Relaxed surfaces of Ir15Ga16 (R-3m)

Miller indices refer to the conventional cell with roughly a = 4.3 Å, c = 83.0 Å. A slab's termination, or an adsorbate's site, needn't be the most stable one. Unless it was free, the lattice is the bulk crystal's, which may come from another functional.

A (0001) slab (16 Ga and 15 Ir atoms), relaxed in r2SCAN:
31
Lattice="4.263 0 0 -2.1315 3.6919 0 0 0 40.7243" pbc="T T F"
Ga 0 0 7.247
Ir 2.132 1.231 8.193
Ga 0 2.461 8.637
Ir 0 0 9.962
Ga 2.132 1.231 10.69
Ir 0 2.461 11.667
Ga 0 0 12.479
Ir 2.132 1.231 13.393
Ga 0 2.461 14.217
Ir 0 0 15.132
Ga 2.132 1.231 15.975
Ir 0 2.461 16.872
Ga 0 0 17.732
Ir 2.132 1.231 18.616
Ga 0 2.461 19.485
Ir 0 0 20.362
Ga 2.132 1.231 21.239
Ir 0 2.461 22.108
Ga 0 0 22.992
Ir 2.132 1.231 23.853
Ga 0 2.461 24.749
Ir 0 0 25.592
Ga 2.132 1.231 26.507
Ir 0 2.461 27.331
Ga 0 0 28.245
Ir 2.132 1.231 29.057
Ga 0 2.461 30.035
Ir 0 0 30.763
Ga 2.132 1.231 32.088
Ir 0 2.461 32.531
Ga 0 0 33.477
